Relaxed structures from a DFT study of an extra O atom in amorphous WN

They can include metastable forms, forms that only their symmetry keeps from distorting, and reference structures, such as a clean host or a free molecule. Many lattices were held, and may come from another functional. Learned potentials proposed many of the starting structures, and made any amorphous part.

A cell of the glass after its guest was taken out (56 N and 56 W atoms), relaxed in r2SCAN:
112
Lattice="10.855 -0.295 0.011 -0.2928 10.752 -0.0325 0.0084 -0.0346 11.2535" pbc="T T T"
N 4.617 10.492 -0.002
W 1.97 2.932 0.106
W 8.326 7.705 0.063
N 6.944 9.184 0.344
N 1.188 10.331 0.356
W 4.676 3.499 0.76
W 5.461 8.085 0.772
N 6.149 2.049 0.875
W 10.225 9.261 1.046
N 0.699 7.314 1.051
N 0.35 2.031 1.185
N 3.424 1.906 1.278
W 1.126 5.326 1.306
W 6.456 5.698 1.315
N 3.46 7.547 1.275
N 8.74 3.011 1.351
N 8.378 5.895 1.372
W 6.408 0.034 1.527
W 9.275 1.074 1.924
N 8.574 8.358 2.078
W 9.909 6.878 2.362
N 5.423 4.299 2.455
W 1.904 7.996 2.479
W 9.555 4.273 2.617
W 7.087 2.654 2.708
W 3.664 5.873 2.672
N 5.923 7.27 2.654
W 0.979 2.909 2.885
N 2.204 4.54 2.9
N 0.137 9.099 2.9
N 3.025 9.675 2.947
W 3.936 0.788 3.033
N 6.051 0.962 3.286
N 1.837 1.107 3.296
W 4.83 8.79 3.418
W 0.072 0.191 3.807
W 7.511 8.179 3.757
N 8.016 4.222 3.913
W 1.011 5.873 4.019
W 7.843 0.432 4.186
N 10.727 3.722 4.163
N 8.907 9.501 4.434
N 3.97 2.406 4.467
W 5.279 3.78 4.469
N 4.515 5.599 4.451
N 1.611 7.793 4.537
N 6.252 9.514 4.723
W 10.441 8.012 4.819
W 2.75 9.381 5.021
W 8.693 5.81 5.147
W 2.332 1.24 5.29
W 3.338 6.753 5.386
N 7.236 7.045 5.415
W 7.686 2.873 5.514
W 10.325 2.297 5.596
N 2.03 5.186 5.649
N 0.507 0.855 5.802
N 10.613 6.161 5.788
W 3.03 3.509 6.047
N 6.304 4.368 6.104
N 8.615 1.138 6.18
W 9.518 10.204 6.191
W 5.056 9.592 6.285
N 9.176 4.123 6.373
N 3.519 -0.033 6.48
N 6.129 1.942 6.578
W 0.452 4.653 6.745
W 6.177 6.227 6.916
N 0.169 9.263 6.881
N 4.178 5.778 7.041
N 2.396 7.907 7.049
W 7.159 0.421 7.58
W 4.527 1.449 7.63
N 0.002 2.72 7.627
N 5.47 8.284 7.692
N 8.371 9.701 7.73
W 0.488 7.399 7.802
N 2.147 3.933 7.876
N 9.32 7.364 7.926
W 6.611 3.441 7.975
W 1.984 9.781 7.976
W 8.584 5.438 8.138
N 10.698 5.11 8.539
W 3.674 7.072 8.543
W 7.526 7.92 8.478
W 1.784 1.992 8.584
W 4.067 4.243 8.552
N 0.699 0.217 8.881
W 10.044 9.114 8.908
N 3.365 0.473 9.107
N 8.34 3.647 9.08
N 5.123 2.655 9.171
W 4.587 9.543 9.218
W 10.264 3.096 9.42
N 6.626 10.329 9.353
W 1.648 5.166 9.54
N 2.731 8.747 9.589
W 6.115 5.939 9.815
N 8.095 6.347 9.819
N 9.346 1.479 9.977
N 4.864 7.532 10.133
W 5.975 1.163 10.164
W 1.306 7.636 10.315
N 3.369 4.134 10.506
N 10.26 8.034 10.553
W 0.197 0.992 10.78
W 8.44 -0.122 10.88
W 7.835 2.783 10.864
N 6.386 4.245 11.002
N 0.41 4.321 10.953
W 3.035 0.47 11.105
W 3.725 6.054 11.161
